Relaxed crystal structures

Ni2TaTe3 (P21/m), relaxed in r2SCAN+rVV10:
{"group": "P2_1/m", "cell": {"a": 7.385, "b": 3.719, "c": 9.787, "beta": 109.5}, "sites": [["Ta", "2e", 0.8295, 0.25, 0.2915], ["Ni", "2e", 0.6109, 0.75, 0.0908], ["Ni", "2e", 0.7661, 0.25, 0.9886], ["Te", "2e", 0.4377, 0.25, 0.1851], ["Te", "2e", 0.9872, 0.75, 0.1539], ["Te", "2e", 0.2151, 0.25, 0.5003]]}

Hf2TaTe2 (I4/mmm), relaxed in r2SCAN+rVV10:
{"group": "I4/mmm", "cell": {"a": 3.631, "c": 18.049}, "sites": [["Ta", "2a", 0, 0, 0], ["Hf", "4e", 0, 0, 0.4119], ["Te", "4e", 0, 0, 0.165]]}

PbTa2Te4 (R-3m), relaxed in r2SCAN+rVV10:
{"group": "R-3m", "cell": {"a": 3.664, "c": 50.749}, "sites": [["Pb", "3a", 0, 0, 0], ["Ta", "6c", 0, 0, 0.4324], ["Te", "6c", 0, 0, 0.0634], ["Te", "6c", 0, 0, 0.1346]]}

Ta2ReTe2 (I4/mmm), relaxed in r2SCAN+rVV10:
{"group": "I4/mmm", "cell": {"a": 3.496, "c": 17.839}, "sites": [["Re", "2a", 0, 0, 0], ["Ta", "4e", 0, 0, 0.4251], ["Te", "4e", 0, 0, 0.1603]]}

TaNbTe4 (P2/m), relaxed in r2SCAN+rVV10:
{"group": "P2/m", "cell": {"a": 6.41, "b": 3.699, "c": 6.903, "beta": 90.04}, "sites": [["Ta", "1a", 0, 0, 0], ["Nb", "1e", 0.5, 0.5, 0], ["Te", "2m", 0.3321, 0, 0.2617], ["Te", "2n", 0.8348, 0.5, 0.2607]]}

TaNbTe4 (P2/m), relaxed in LDA:
{"group": "P2/m", "cell": {"a": 6.263, "b": 3.616, "c": 6.612, "beta": 90.04}, "sites": [["Ta", "1a", 0, 0, 0], ["Nb", "1e", 0.5, 0.5, 0], ["Te", "2m", 0.3325, 0, 0.274], ["Te", "2n", 0.8342, 0.5, 0.2733]]}

TiTa2Te6 (P-31m), relaxed in r2SCAN+rVV10:
{"group": "P-31m", "cell": {"a": 6.459, "c": 6.807}, "sites": [["Ti", "1a", 0, 0, 0], ["Ta", "2c", "1/3", "2/3", 0], ["Te", "6k", 0.3304, 0, 0.2589]]}
